Relaxed point defects in In6Li6Mg6Te17Se (P1)

Each is one defect in a periodic cell, named by the atoms that it adds and removes. Nearby atoms may have rearranged, and its site needn't be the most stable one. Unless it was free, the lattice is the bulk crystal's, which may come from another functional.

Li in place of one Se atom (In12Li13Mg12SeTe34, charge -1), loosely relaxed in r2SCAN:
72
Lattice="13.6523 0.0158 0.0086 -0.0094 0.0072 -14.8722 -6.8194 11.7817 7.4261" pbc="T T T"
Li 9.152 1.202 -13.087
Te 6.867 2.54 -11.952
Te 2.245 2.645 -11.988
Te 11.143 2.483 -11.671
In -0.054 1.31 -11.122
Mg 4.492 1.273 -10.965
Li 2.298 5.242 -10.974
In 6.935 5.317 -11.016
Mg -2.318 5.194 -10.905
Li 8.875 0.732 -10.29
Te -4.491 9.119 -8.382
Te 4.611 9.235 -8.328
Te 0.006 1.292 -8.249
Te 4.515 1.521 -8.201
Te 6.83 5.242 -8.245
Te 2.232 5.357 -8.217
Te 0.009 9.251 -8.231
Te -2.355 5.228 -8.129
In 7.504 2.283 -7.692
Li 2.337 10.661 -7.633
Mg 4.59 6.6 -7.351
Mg -2.356 10.527 -7.414
In 6.963 10.479 -7.447
Mg 2.251 2.741 -7.266
In -0.106 6.583 -7.27
Li 9.048 6.599 -7.291
Li 11.572 2.752 -7.144
Te 2.499 10.4 -4.858
Te 6.963 2.522 -4.593
Te 4.587 6.472 -4.553
Te 6.971 10.432 -4.576
Te -2.29 10.495 -4.648
Te 11.277 2.563 -4.475
Te 2.274 2.659 -4.467
Te 9.151 6.552 -4.549
Te -0.008 6.59 -4.424
In 0.131 9.354 -3.79
Mg 4.634 1.296 -3.749
In 6.93 5.156 -3.729
Mg 4.655 9.103 -3.671
In -0.055 1.343 -3.63
Li 2.316 5.281 -3.466
Li -4.423 9.073 -3.545
Mg -2.35 5.17 -3.442
Li 9.094 1.25 -3.25
Te 0.532 10.655 -1.376
Te 4.474 1.405 -0.89
Te 6.916 5.244 -0.855
Te 4.766 9.153 -0.868
Te -0.078 1.381 -0.765
Te 2.147 5.516 -0.756
Te -4.244 9.087 -0.815
Se 9.03 1.381 -0.666
Te -2.186 5.096 -0.747
In 6.86 2.593 0.021
Mg 4.57 6.478 0.038
Mg -1.971 10.569 -0.034
Mg 2.195 2.899 0.073
Li 9.281 6.445 0.071
In -0.401 7.268 0.076
In 7.134 10.397 0.052
Li 11.165 2.644 0.209
Li 2.285 9.529 0.346
Te 9.182 6.507 2.828
Te -2.168 10.431 2.796
Te 4.591 6.455 2.859
Te 2.295 10.442 2.918
Te 6.931 10.445 2.898
Te 0.001 6.369 3.007
Li -4.416 9.084 3.742
Mg 4.576 9.103 3.745
In 0.058 9.017 3.797

Li in place of one Se atom (In12Li13Mg12SeTe34, charge -3), loosely relaxed in r2SCAN:
72
Lattice="13.6523 0.0158 0.0086 -0.0094 0.0072 -14.8722 -6.8194 11.7817 7.4261" pbc="T T T"
Li 9.241 1.082 -12.835
Te 2.215 2.724 -12.048
Te 6.805 2.62 -11.944
Te 11.293 2.609 -11.935
In -0.05 1.361 -11.146
Mg -2.29 5.269 -11.132
Li 2.278 5.322 -11.101
In 6.939 5.384 -11.019
Mg 4.372 1.366 -10.94
Te -2.439 5.194 -8.383
Te 2.298 5.357 -8.377
Te -0.023 1.329 -8.269
Te 6.856 5.301 -8.278
Te -4.378 9.209 -8.277
Te 4.601 1.692 -8.206
Te -0.021 9.147 -8.214
Te 4.646 9.276 -8.246
In -0.142 6.392 -7.464
In 7.97 2.246 -7.445
Mg 4.613 6.606 -7.367
Li 9.067 6.624 -7.355
Li 2.268 10.539 -7.438
In 7.016 10.507 -7.409
Li 11.335 2.715 -7.312
Mg 2.27 2.766 -7.348
Mg -2.238 10.528 -7.132
Te -0.073 6.156 -4.754
Te 2.343 10.228 -4.72
Te 11.179 2.367 -4.602
Te 4.573 6.519 -4.561
Te 9.126 6.569 -4.602
Te 2.289 2.6 -4.531
Te 7.039 10.469 -4.545
Te 6.943 2.497 -4.436
Te -1.993 10.557 -4.394
In -0.072 1.344 -3.711
Mg -2.377 5.019 -3.678
In 6.904 5.181 -3.747
Mg 4.637 9.209 -3.714
Mg 4.6 1.283 -3.638
Li 2.256 5.236 -3.592
Li -4.245 9.141 -3.574
Li 0.462 11.704 -3.39
Li 9.083 1.275 -3.058
In 0.266 8.663 -2.941
Te -2.271 5.033 -0.953
Te 6.907 5.255 -0.861
Te 2.124 5.534 -0.854
Te 4.874 9.149 -0.893
Te -0.071 1.385 -0.838
Te 4.478 1.37 -0.795
Te -4.102 9.214 -0.811
Te 0.754 11.054 -0.79
Se 8.995 1.279 -0.5
In -0.588 7.364 -0.189
Li 9.303 6.512 -0.056
Mg 2.181 2.927 0.006
Mg 4.539 6.488 -0.007
In 7.216 10.419 0.019
In 6.87 2.607 0.064
Li 11.152 2.618 0.109
Mg -1.868 10.797 0.051
Li 2.727 10.025 0.567
Te 9.144 6.59 2.722
Te 0.023 6.494 2.841
Te 4.595 6.526 2.813
Te 6.974 10.425 2.885
Te -2.186 10.466 2.853
Te 2.347 10.507 3.182
Li -4.381 9.095 3.832
In 0.05 9.068 3.829
Mg 4.629 9.121 3.836

Li in place of one Te atom (In12Li13Mg12Se2Te33, charge +1), relaxed in r2SCAN:
72
Lattice="13.6523 0.0158 0.0086 -0.0094 0.0072 -14.8722 -6.8194 11.7817 7.4261" pbc="T T T"
Te 11.329 2.539 -12.01
Te 2.314 2.657 -11.974
Te 6.958 2.735 -11.961
In 0.004 1.308 -11.14
Mg 4.666 1.385 -11.132
Li 2.434 5.304 -11.111
Mg -1.846 4.911 -10.847
Li 9.094 1.305 -10.742
Te 6.935 5.268 -8.425
Te -0.015 1.332 -8.276
Te 4.628 1.34 -8.292
Te 2.316 5.276 -8.318
Te -4.478 9.07 -8.309
Te 4.538 9.248 -8.256
Se 9.095 1.353 -8.233
Te -2.306 5.216 -8.205
Te 0.107 9.221 -8.222
In 7.068 2.644 -7.47
Li 11.149 2.534 -7.361
Mg 2.312 2.652 -7.352
In -0.014 6.516 -7.371
Mg 4.665 6.57 -7.427
In 6.926 10.431 -7.437
Li 9.089 6.539 -7.273
Mg -2.283 10.448 -7.349
Li 2.337 10.803 -7.337
Te 2.332 2.635 -4.554
Te 6.95 2.566 -4.579
Te 11.354 2.57 -4.554
Te 4.584 6.554 -4.603
Te 6.934 10.426 -4.562
Te 2.339 10.579 -4.57
Te 0.031 6.525 -4.518
Te 9.173 6.568 -4.493
Te -2.256 10.496 -4.544
Mg 4.61 1.302 -3.664
In -0.001 1.354 -3.668
In 6.846 5.222 -3.702
In 0.109 9.243 -3.714
Mg 4.545 9.198 -3.658
Mg -2.237 5.104 -3.56
Li 2.348 5.254 -3.627
Li -4.454 9.196 -3.47
Li 9.188 1.299 -3.303
Li 9.154 6.606 -1.838
Te 2.312 5.276 -0.854
Te -0.006 1.344 -0.813
Te 4.643 1.336 -0.835
Se 9.113 1.353 -0.812
Te 6.89 5.241 -0.806
Te 0.124 9.226 -0.848
Te 4.531 9.238 -0.846
Te -2.376 5.228 -0.697
Te -4.484 9.012 -0.602
In -0.03 6.55 0.013
In 7.083 2.502 0.135
Li 11.161 2.509 0.066
Mg 2.322 2.643 0.113
Mg -2.207 10.476 0.092
In 6.859 10.458 0.054
Li 2.325 10.801 0.105
Mg 4.568 6.634 0.193
Li 9.144 6.506 0.915
Te 4.763 6.532 2.929
Te 0.069 6.558 2.869
Te -2.253 10.428 2.892
Te 6.856 10.455 2.897
Te 2.317 10.584 2.881
In 7.58 5.655 3.45
Mg 4.492 9.14 3.797
In 0.121 9.25 3.809
Li -4.522 9.25 3.873

Li in place of one Te atom (In12Li13Mg12Se2Te33, charge +3), loosely relaxed in r2SCAN:
72
Lattice="13.6523 0.0158 0.0086 -0.0094 0.0072 -14.8722 -6.8194 11.7817 7.4261" pbc="T T T"
Te 11.387 2.619 -12.074
Te 6.962 2.619 -12.027
Te 2.38 2.68 -11.968
In 0.055 1.309 -11.158
Mg 4.61 1.213 -11.114
Li 2.337 5.339 -11.143
In 6.12 4.968 -10.87
Mg -1.598 4.898 -10.802
Li 9.279 1.332 -10.665
Te 2.319 5.299 -8.375
Te -4.471 8.975 -8.356
Te 4.623 1.344 -8.303
Te -0.078 1.393 -8.319
Se 9.1 1.428 -8.205
Te -2.261 5.246 -8.226
Te 6.818 5.278 -8.232
Te 0.177 9.268 -8.234
Te 4.522 9.311 -8.196
In 7.021 2.541 -7.36
Mg 2.276 2.667 -7.418
In 0.018 6.569 -7.378
Mg -2.273 10.326 -7.383
In 6.984 10.378 -7.434
Li 11.148 2.6 -7.326
Mg 4.496 6.667 -7.287
Li 2.344 10.953 -7.32
Li 9.213 6.554 -7.186
Te 11.355 2.536 -4.566
Te 2.341 2.683 -4.636
Te 0.084 6.544 -4.55
Te -2.244 10.411 -4.599
Te 6.938 10.449 -4.582
Te 2.321 10.679 -4.568
Te 6.969 2.594 -4.508
Te 4.557 6.616 -4.507
Te 9.188 6.579 -4.412
Mg 4.586 1.319 -3.774
In 0.043 1.356 -3.769
Mg -2.185 5.093 -3.65
In 6.849 5.276 -3.7
In 0.143 9.243 -3.705
Li 2.34 5.24 -3.643
Mg 4.523 9.294 -3.645
Li -4.473 9.207 -3.532
Li 9.241 1.4 -3.159
Li 9.284 6.615 -1.514
Te 0.154 1.238 -0.916
Te 4.505 1.219 -0.92
Te 2.323 5.258 -0.89
Te 0.142 9.236 -0.854
Te -2.18 5.089 -0.827
Te 6.876 5.255 -0.797
Te -4.483 9.184 -0.8
Te 4.496 9.316 -0.84
Se 9.104 1.642 -0.62
In 6.774 2.519 -0.08
Li 11.554 2.392 -0.024
In 0.005 6.57 -0.002
Mg 4.557 6.666 -0.027
In 6.879 10.489 -0.025
Mg 2.312 2.671 0.123
Mg -2.22 10.455 0.052
Li 2.316 10.867 0.137
Li 9.429 3.893 0.659
Te 0.117 6.645 2.833
Te 4.551 6.77 2.799
Te -2.188 10.458 2.838
Te 6.905 10.463 2.826
Te 2.343 10.722 2.925
In 0.171 9.32 3.807
Mg 4.535 9.396 3.905
Li -4.451 9.452 3.88

Li in place of one Te atom (In12Li13Mg12Se2Te33, charge -1), relaxed in r2SCAN:
72
Lattice="13.6523 0.0158 0.0086 -0.0094 0.0072 -14.8722 -6.8194 11.7817 7.4261" pbc="T T T"
Te 2.555 2.717 -12.219
Te 7.087 2.562 -12.071
Te 11.614 2.436 -11.925
Mg 4.689 1.285 -11.314
In 6.941 5.273 -11.261
Mg -2.235 5.01 -11.138
Li 2.46 5.204 -11.119
Li 9.372 1.364 -10.682
In 0.383 1.644 -10.525
Te 4.523 1.178 -8.466
Te 6.862 5.228 -8.372
Te 0.163 9.094 -8.35
Te -2.153 4.918 -8.304
Te 2.327 5.011 -8.321
Te -4.451 9.169 -8.312
Te 4.599 9.217 -8.196
Se 9.117 1.577 -8.107
Mg 1.808 2.117 -7.773
Li 9.282 6.569 -7.592
Li 11.713 2.108 -7.507
In 6.797 2.517 -7.533
In 0.043 6.393 -7.464
Mg 4.536 6.534 -7.38
Mg -2.174 10.401 -7.429
Li 2.366 10.791 -7.372
In 6.976 10.499 -7.263
Li 9.585 3.717 -6.415
Te 2.283 2.489 -4.86
Te 9.267 6.277 -4.79
Te 11.51 2.458 -4.654
Te 6.904 2.563 -4.649
Te 0.12 6.478 -4.618
Te 4.642 6.66 -4.575
Te -2.151 10.376 -4.644
Te 2.426 10.621 -4.57
Te 7.078 10.634 -4.469
Mg 4.555 1.204 -3.856
Li 2.432 5.123 -3.819
In 0.229 9.194 -3.755
In 6.905 5.268 -3.743
Li -4.443 8.971 -3.71
In 0.13 1.138 -3.645
Mg -2.142 5.041 -3.617
Mg 4.734 9.367 -3.592
Li 9.251 1.262 -3.382
Te 4.71 1.277 -1.012
Te 2.475 5.33 -1.03
Te -4.604 9.212 -0.964
Se 9.178 1.375 -0.868
Te -2.208 5.174 -0.859
Te 6.953 5.288 -0.9
Te 0.21 9.179 -0.894
Te 0.038 1.378 -0.839
Te 4.744 9.495 -0.813
In 7.097 2.567 -0.071
Mg 2.428 2.687 -0.058
In 0.089 6.459 -0.056
Mg -2.267 10.254 -0.099
Mg 4.68 6.825 -0.009
Li 2.417 10.836 0.032
Li 9.267 6.691 0.065
In 7.098 11.188 0.058
Li 11.212 2.553 0.174
Te -2.176 10.345 2.732
Te 0.121 6.432 2.807
Te 9.27 6.524 2.849
Te 4.641 6.604 2.799
Te 2.404 10.523 2.84
Te 6.991 10.305 2.944
In 0.177 9.131 3.65
Li -4.394 9.067 3.842
Mg 4.628 9.209 3.871

Li in place of one Te atom (In12Li13Mg12Se2Te33, charge +2, atomic moments summing to 0.6 μB), loosely relaxed in r2SCAN:
72
Lattice="13.6523 0.0158 0.0086 -0.0094 0.0072 -14.8722 -6.8194 11.7817 7.4261" pbc="T T T"
Te 11.378 2.599 -12.063
Te 6.993 2.664 -12.065
Te 2.391 2.688 -11.961
Mg 4.71 1.238 -11.172
In 0.062 1.311 -11.176
Li 2.393 5.459 -11.242
Mg -1.631 4.889 -10.801
Li 9.184 1.329 -10.693
In 5.396 4.595 -10.569
Te 2.402 5.327 -8.41
Te -4.462 8.987 -8.369
Te -0.041 1.398 -8.33
Te 4.679 1.355 -8.331
Se 9.097 1.418 -8.212
Te -2.208 5.25 -8.205
Te 6.939 5.317 -8.239
Te 0.185 9.271 -8.239
Te 4.54 9.291 -8.196
Mg 2.328 2.677 -7.473
In 6.99 10.395 -7.466
In 7.064 2.635 -7.355
Li 11.159 2.579 -7.363
In 0.088 6.559 -7.396
Mg -2.27 10.321 -7.376
Mg 4.637 6.633 -7.264
Li 2.374 10.95 -7.343
Li 9.252 6.569 -7.162
Te 2.348 2.689 -4.675
Te 11.36 2.566 -4.586
Te 0.093 6.537 -4.557
Te -2.248 10.398 -4.59
Te 6.956 10.45 -4.603
Te 2.341 10.656 -4.581
Te 6.97 2.578 -4.497
Te 4.559 6.612 -4.487
Te 9.177 6.589 -4.387
Mg 4.582 1.321 -3.773
In 0.045 1.382 -3.777
In 6.844 5.252 -3.677
In 0.156 9.239 -3.724
Mg -2.194 5.113 -3.642
Li 2.342 5.234 -3.637
Mg 4.545 9.29 -3.644
Li -4.476 9.209 -3.492
Li 9.245 1.42 -3.178
Li 9.241 6.614 -1.499
Te 4.502 1.205 -0.925
Te 0.147 1.272 -0.917
Te 2.322 5.267 -0.884
Te 0.152 9.236 -0.866
Te -2.207 5.097 -0.819
Te 6.85 5.22 -0.803
Te -4.473 9.183 -0.758
Te 4.514 9.323 -0.845
Se 9.115 1.634 -0.651
Li 11.517 2.4 -0.01
In 6.776 2.47 -0.021
In -0.008 6.567 -0.007
Mg 4.558 6.673 0.033
Mg -2.2 10.487 0.035
In 6.888 10.503 -0.002
Mg 2.327 2.678 0.133
Li 2.328 10.867 0.141
Li 9.341 3.898 0.674
Te 0.069 6.657 2.831
Te 4.696 6.812 2.776
Te -2.211 10.462 2.827
Te 6.873 10.491 2.849
Te 2.331 10.745 2.932
In 0.155 9.339 3.799
Mg 4.495 9.336 3.886
Li -4.483 9.417 3.85

Li in place of one In atom (In11Li13Mg12Se2Te34, charge -1, atomic moments summing to 0.6 μB), loosely relaxed in r2SCAN:
72
Lattice="13.6523 0.0158 0.0086 -0.0094 0.0072 -14.8722 -6.8194 11.7817 7.4261" pbc="T T T"
Te 6.937 2.585 -12.033
Te 11.339 2.615 -12.028
Te 2.322 2.651 -12.023
Mg 4.589 1.298 -11.16
In -0.028 1.359 -11.179
In 6.946 5.296 -11.2
Li 2.289 5.277 -11.069
Mg -2.164 5.213 -11.044
Li 9.198 1.3 -10.782
Te -4.464 9.127 -8.37
Te -0.031 1.346 -8.313
Te 4.608 1.349 -8.327
Se 9.097 1.399 -8.276
Te -2.252 5.19 -8.273
Te 2.331 5.284 -8.3
Te 6.901 5.275 -8.333
Te 0.134 9.227 -8.296
Te 4.569 9.262 -8.315
In 7.031 2.579 -7.46
In 6.952 10.462 -7.457
Li 11.168 2.568 -7.406
Mg 2.289 2.655 -7.378
In -0.032 6.545 -7.393
Mg 4.602 6.622 -7.378
Li 9.208 6.569 -7.367
Mg -2.236 10.426 -7.396
Li 2.335 10.788 -7.38
Te 2.327 2.611 -4.589
Te 6.934 2.598 -4.595
Te 11.351 2.568 -4.637
Te 0.041 6.552 -4.562
Te 4.589 6.573 -4.581
Te 9.19 6.565 -4.615
Te -2.22 10.454 -4.611
Te 6.928 10.458 -4.598
Te 2.348 10.578 -4.617
In -0.029 1.341 -3.721
Mg 4.61 1.271 -3.717
In 6.926 5.293 -3.729
Mg 4.548 9.229 -3.655
Mg -2.282 5.134 -3.613
Li 2.332 5.227 -3.649
Li -4.45 9.117 -3.641
In 0.138 9.255 -3.614
Li 9.192 1.296 -3.37
Te 4.621 1.313 -0.885
Te -0.02 1.355 -0.857
Se 9.082 1.352 -0.862
Te -2.085 5.108 -0.871
Te 2.253 5.26 -0.94
Te 6.935 5.273 -0.868
Te -4.432 9.146 -0.912
Te 0.137 9.201 -0.852
Te 4.563 9.248 -0.848
Li 11.139 2.544 0.043
In 7.035 2.559 -0.019
Mg 2.318 2.713 0.038
Mg 4.509 6.557 0.018
Li 9.321 6.572 0.041
Mg -2.158 10.434 0.015
In 6.954 10.443 -0.017
Li 2.259 10.804 0.024
Li 0.043 6.644 0.084
Te 0.083 6.508 2.813
Te 4.6 6.543 2.834
Te 9.243 6.535 2.793
Te -2.19 10.44 2.822
Te 6.937 10.446 2.844
Te 2.328 10.565 2.834
In 0.144 9.108 3.707
Mg 4.547 9.207 3.733
Li -4.427 9.098 3.754

Mg in place of one Se atom (In12Li12Mg13SeTe34, charge +2), relaxed in r2SCAN:
72
Lattice="13.6523 0.0158 0.0086 -0.0094 0.0072 -14.8722 -6.8194 11.7817 7.4261" pbc="T T T"
Li 9.176 1.319 -13.132
Te 2.235 2.647 -11.987
Te 6.867 2.624 -11.964
Te 11.186 2.577 -11.7
In -0.029 1.287 -11.051
Mg 4.49 1.279 -11.045
Li 2.358 5.245 -11.041
Mg -2.292 5.317 -10.989
In 6.961 5.399 -11.033
Mg 8.979 1.431 -10.187
Te 4.661 1.338 -8.267
Te 2.321 5.274 -8.298
Te -4.499 9.118 -8.322
Te 0.099 9.232 -8.257
Te 0.031 1.322 -8.215
Te 6.908 5.188 -8.248
Te -2.293 5.279 -8.23
Te 4.551 9.232 -8.21
In 7.414 2.335 -7.785
In -0.004 6.548 -7.388
Mg -2.288 10.436 -7.394
In 6.938 10.462 -7.42
Li 2.322 10.669 -7.403
Mg 2.373 2.663 -7.32
Mg 4.615 6.562 -7.35
Li 9.127 6.597 -7.294
Li 11.705 2.884 -7.1
Te 7.057 2.544 -4.781
Te 4.607 6.541 -4.559
Te 9.219 6.606 -4.576
Te -2.275 10.472 -4.593
Te 6.917 10.453 -4.553
Te 2.345 2.638 -4.534
Te 11.343 2.602 -4.461
Te 0.113 6.57 -4.538
Te 2.324 10.72 -4.258
Mg 4.712 1.342 -3.799
In 6.984 5.207 -3.846
In 0.011 1.356 -3.649
Mg -2.239 5.228 -3.579
Li 2.379 5.237 -3.612
Li -4.481 9.113 -3.564
In 0.011 9.226 -3.641
Mg 4.625 9.16 -3.598
Li 9.153 1.347 -3.258
Te 4.593 1.316 -0.917
Te 6.933 5.236 -0.943
Te 2.363 5.285 -0.854
Te -4.467 9.106 -0.857
Te -0.041 1.363 -0.785
Te -2.236 5.231 -0.805
Te 0.076 9.226 -0.804
Te 4.642 9.207 -0.806
Se 9.074 1.347 -0.674
In 6.918 2.607 -0.046
Li 11.214 2.651 -0.03
Mg 2.295 2.661 0.084
In 0.014 6.512 0.064
Mg 4.663 6.555 0.103
Li 9.192 6.551 0.081
In 6.992 10.43 0.121
Mg -2.299 10.475 0.104
Li 2.389 10.223 0.309
Te 9.19 6.59 2.801
Te 0.088 6.52 2.905
Te 4.609 6.538 2.892
Te -2.228 10.452 2.893
Te 6.927 10.46 2.95
Te 2.365 10.607 2.963
Li -4.452 9.11 3.836
In 0.119 9.22 3.753
Mg 4.567 9.179 3.847

Mg in place of one Se atom (In12Li12Mg13SeTe34, charge +4), relaxed in r2SCAN:
72
Lattice="13.6523 0.0158 0.0086 -0.0094 0.0072 -14.8722 -6.8194 11.7817 7.4261" pbc="T T T"
Li 9.155 1.351 -12.917
Te 2.05 2.815 -12.073
Te 11.277 2.642 -11.973
Te 6.758 2.69 -12.003
Mg 4.266 1.526 -11.37
In -0.144 1.301 -11.166
Mg -2.25 5.221 -11.061
In 6.944 5.468 -11.133
Li 2.337 5.33 -11.023
Mg 6.955 0.206 -10.598
Te 4.884 1.194 -8.482
Te 0.066 1.27 -8.323
Te -2.229 5.181 -8.302
Te 2.485 5.246 -8.305
Te 7.007 5.472 -8.254
Te -4.442 9.112 -8.27
Te 4.559 9.369 -8.255
Te 0.166 9.166 -8.245
In 0.059 6.446 -7.51
Mg 2.304 2.616 -7.434
Mg -2.204 10.401 -7.384
In 6.985 10.509 -7.45
Mg 4.619 6.777 -7.32
Li 2.296 10.66 -7.28
Li 11.742 2.783 -7.171
Li 9.383 6.619 -7.199
In 6.302 3.126 -7.095
Te 2.356 2.589 -4.659
Te 0.061 6.291 -4.641
Te 6.981 10.467 -4.596
Te 11.308 2.527 -4.538
Te 6.942 2.662 -4.481
Te 4.577 6.606 -4.541
Te 9.239 6.631 -4.515
Te -2.041 10.558 -4.523
Te 2.271 10.575 -4.308
In 0.003 1.327 -3.726
Li 2.407 5.163 -3.672
In 6.95 5.432 -3.651
In 0.139 8.831 -3.692
Mg 4.576 1.298 -3.642
Mg -2.314 5.101 -3.55
Li -4.396 9.197 -3.606
Mg 4.701 9.217 -3.575
Li 9.384 1.198 -3.063
Te -0.038 1.377 -0.884
Te 2.385 5.323 -0.933
Te -4.383 9.126 -0.908
Te 0.14 9.171 -0.865
Te 4.545 1.304 -0.823
Te -2.24 5.206 -0.801
Te 6.966 5.275 -0.809
Te 4.741 9.184 -0.818
Se 9.066 1.323 -0.55
In 6.909 2.591 -0.086
Mg 2.226 2.725 0.017
Li 11.261 2.631 0.085
In 0.026 6.431 0.07
Mg 4.645 6.562 0.121
Li 9.263 6.603 0.115
In 7.07 10.42 0.11
Mg -2.214 10.316 0.189
Li 2.481 10.062 0.31
Te 9.227 6.618 2.841
Te 0.089 6.563 2.89
Te 4.571 6.584 2.909
Te 6.982 10.429 2.927
Te -2.192 10.464 2.928
Te 2.351 10.656 2.906
In 0.166 9.228 3.769
Mg 4.569 9.253 3.805
Li -4.412 9.124 3.889

Mg in place of one Se atom (In12Li12Mg13SeTe34, charge -2, atomic moments summing to 1.1 μB), relaxed in r2SCAN:
72
Lattice="13.6523 0.0158 0.0086 -0.0094 0.0072 -14.8722 -6.8194 11.7817 7.4261" pbc="T T T"
Li 9.107 1.16 -13.113
Te 2.212 2.635 -12.014
Te 11.082 2.413 -11.596
Te 6.97 2.523 -11.636
Li 2.217 5.291 -11.157
In -0.052 1.272 -11.098
Mg -2.297 5.231 -11.081
In 6.972 5.334 -10.96
Mg 4.485 1.294 -10.926
Mg 8.755 0.851 -10.161
Te 2.232 5.358 -8.383
Te -2.37 5.183 -8.316
Te -4.426 9.142 -8.338
Te 4.589 9.26 -8.254
Te 0.03 1.284 -8.235
Te 4.609 1.719 -8.185
Te 6.855 5.457 -8.202
Te -0.009 9.17 -8.223
In 7.617 2.545 -7.67
Li 2.286 10.592 -7.464
In -0.131 6.47 -7.352
In 6.989 10.458 -7.445
Mg 2.256 2.795 -7.315
Mg 4.512 6.618 -7.349
Li 9.158 6.629 -7.311
Mg -2.3 10.521 -7.258
Li 11.495 2.727 -7.244
Te 11.239 2.464 -4.568
Te 6.964 2.58 -4.606
Te -0.016 6.382 -4.588
Te 4.541 6.512 -4.566
Te 9.213 6.584 -4.597
Te 2.338 10.43 -4.58
Te 6.995 10.413 -4.57
Te 2.265 2.614 -4.528
Te -2.138 10.504 -4.489
In 6.944 5.254 -3.781
In -0.071 1.325 -3.673
Mg 4.635 1.327 -3.713
Mg 4.631 9.158 -3.698
Mg -2.326 5.074 -3.558
Li -4.33 9.118 -3.568
Li 2.286 5.216 -3.54
Li 9.084 1.283 -3.193
In 0.064 9.043 -3.125
Te 7.014 5.364 -0.972
Te 4.431 1.306 -0.92
Te 4.855 9.165 -0.881
Te 0.721 10.902 -0.901
Te -0.089 1.353 -0.8
Te -2.203 5.007 -0.831
Te 2.257 5.417 -0.817
Te -4.092 9.214 -0.82
Se 9.089 1.251 -0.661
In -0.297 7.172 -0.415
Mg 2.231 2.793 0.017
Mg 4.666 6.465 -0.016
Li 9.353 6.532 -0.026
Li 11.128 2.539 0.115
In 6.898 2.628 0.054
In 7.217 10.377 0.068
Mg -1.943 10.849 0.06
Li 2.618 9.764 0.545
Te -0.039 6.485 2.727
Te 4.628 6.434 2.824
Te 9.16 6.542 2.761
Te -2.157 10.474 2.837
Te 6.955 10.406 2.917
Te 2.356 10.459 3.102
In 0.065 9.037 3.804
Mg 4.61 9.05 3.827
Li -4.371 9.088 3.786

Mg in place of one Se atom (In12Li12Mg13SeTe34, charge +3, atomic moments summing to 0.6 μB), relaxed in r2SCAN:
72
Lattice="13.6523 0.0158 0.0086 -0.0094 0.0072 -14.8722 -6.8194 11.7817 7.4261" pbc="T T T"
Li 9.109 1.381 -12.885
Te 2.056 2.792 -12.075
Te 6.692 2.692 -12.014
Te 11.257 2.633 -11.923
Mg 4.224 1.473 -11.251
In -0.142 1.301 -11.156
Mg -2.257 5.232 -11.052
Li 2.356 5.324 -11.034
In 6.933 5.449 -11.05
Mg 6.952 0.242 -10.562
Te 4.962 1.119 -8.524
Te 0.127 1.284 -8.318
Te -2.219 5.207 -8.293
Te 2.504 5.269 -8.308
Te -4.439 9.102 -8.283
Te 0.177 9.169 -8.282
Te 4.548 9.431 -8.252
Te 7.022 5.39 -8.237
Mg 2.452 2.582 -7.486
In 0.083 6.451 -7.522
In 7.002 10.524 -7.466
Mg 4.726 6.811 -7.411
Mg -2.197 10.379 -7.399
Li 2.269 10.698 -7.276
Li 11.757 2.793 -7.193
Li 9.331 6.601 -7.196
In 5.553 3.438 -6.779
Te 2.418 2.556 -4.684
Te 11.347 2.509 -4.552
Te 0.105 6.284 -4.649
Te 4.648 6.583 -4.598
Te -2.041 10.535 -4.556
Te 6.973 10.466 -4.604
Te 7.047 2.632 -4.475
Te 9.258 6.625 -4.501
Te 2.255 10.573 -4.309
In 0.053 1.333 -3.742
Li 2.47 5.154 -3.709
In 0.113 8.832 -3.69
Mg 4.697 1.316 -3.636
Mg -2.283 5.091 -3.589
In 6.998 5.349 -3.625
Li -4.391 9.193 -3.61
Mg 4.69 9.188 -3.601
Li 9.349 1.248 -3.067
Te -0.016 1.39 -0.891
Te 2.414 5.306 -0.945
Te -4.424 9.057 -0.906
Te 0.108 9.13 -0.864
Te 4.554 1.279 -0.828
Te -2.217 5.168 -0.827
Te 6.957 5.299 -0.783
Te 4.699 9.211 -0.831
Se 9.064 1.357 -0.529
In 6.89 2.613 -0.07
Mg 2.259 2.707 0.017
Li 11.27 2.623 0.133
In 0.042 6.405 0.052
Li 9.283 6.543 0.132
Mg 4.642 6.592 0.139
Mg -2.264 10.342 0.12
In 7.059 10.413 0.09
Li 2.43 10.12 0.295
Te 9.207 6.59 2.846
Te 0.093 6.544 2.876
Te 4.583 6.61 2.92
Te 6.992 10.427 2.913
Te -2.188 10.477 2.883
Te 2.355 10.668 2.909
In 0.157 9.226 3.723
Mg 4.574 9.274 3.811
Li -4.39 9.112 3.865
